Relaxed structures: Cu(111) on SrO(001) (rock salt structure)

The metal film is strained to fit the substrate, and the learned potential PET-MAD placed it. DFT then relaxed the substrate's upper half and the film's two nearest planes, with the rest of the film rigid.

The substrate's slab alone (20 O and 20 Sr atoms), relaxed in r2SCAN+rVV10:
40
Lattice="3.6347 3.6347 0 -7.2695 10.9042 0 0 0 27.797" pbc="T T F"
Sr 0 -0.001 5.5
Sr 0 3.634 5.5
Sr -3.635 7.269 5.5
Sr 0 7.269 5.5
Sr -3.635 10.903 5.5
O 1.817 1.817 5.555
O -1.817 5.451 5.555
O 1.817 5.451 5.555
O -5.452 9.086 5.555
O -1.817 9.086 5.555
O 0 0 8.036
Sr 1.817 1.817 8.036
O 0 3.635 8.036
Sr -1.817 5.452 8.036
Sr 1.817 5.452 8.036
O -3.635 7.27 8.036
O 0 7.27 8.036
Sr -5.452 9.087 8.036
Sr -1.817 9.087 8.036
O -3.635 10.904 8.036
Sr 0 0 10.616
O 1.817 1.817 10.644
Sr 0 3.635 10.616
O -1.817 5.452 10.644
O 1.817 5.452 10.644
Sr -3.635 7.269 10.616
Sr 0 7.269 10.616
O -5.452 9.086 10.644
O -1.817 9.086 10.644
Sr -3.635 10.904 10.616
O 0 0 13.1
O 0 3.634 13.1
O -3.635 7.269 13.1
O 0 7.269 13.1
O -3.635 10.904 13.1
Sr 1.817 1.817 13.16
Sr -1.818 5.452 13.16
Sr 1.817 5.452 13.16
Sr -5.452 9.087 13.16
Sr -1.818 9.087 13.16

The strained film alone (48 Cu atoms), relaxed in r2SCAN+rVV10:
48
Lattice="3.6347 3.6347 0 -7.2695 10.9042 0 0 0 27.797" pbc="T T F"
Cu 0.523 1.787 15.408
Cu 2.34 3.605 15.408
Cu -0.083 4.21 15.408
Cu -2.506 4.816 15.408
Cu 1.734 6.028 15.408
Cu -0.689 6.634 15.408
Cu -3.112 7.239 15.408
Cu -1.295 9.057 15.408
Cu -3.718 9.663 15.408
Cu -6.141 10.268 15.408
Cu -1.9 11.48 15.408
Cu -4.324 12.086 15.408
Cu -0.866 1.358 17.443
Cu 0.951 3.175 17.443
Cu -1.472 3.781 17.443
Cu 0.345 5.598 17.443
Cu -2.078 6.204 17.443
Cu -4.501 6.81 17.443
Cu -0.261 8.022 17.443
Cu -2.684 8.627 17.443
Cu -5.107 9.233 17.443
Cu -3.29 11.051 17.443
Cu -5.713 11.656 17.443
Cu -3.895 13.474 17.443
Cu 0.164 0.327 19.49
Cu 1.981 2.144 19.49
Cu -0.442 2.75 19.49
Cu 1.375 4.567 19.49
Cu -1.048 5.173 19.49
Cu -3.471 5.779 19.49
Cu 0.769 6.991 19.49
Cu -1.654 7.596 19.49
Cu -4.077 8.202 19.49
Cu -2.26 10.02 19.49
Cu -4.683 10.625 19.49
Cu -2.865 12.443 19.49
Cu 0.567 1.74 21.546
Cu 2.385 3.558 21.546
Cu -0.038 4.164 21.546
Cu -2.462 4.769 21.546
Cu 1.779 5.981 21.546
Cu -0.644 6.587 21.546
Cu -3.067 7.193 21.546
Cu -1.25 9.01 21.546
Cu -3.673 9.616 21.546
Cu -6.096 10.222 21.546
Cu -1.856 11.433 21.546
Cu -4.279 12.039 21.546
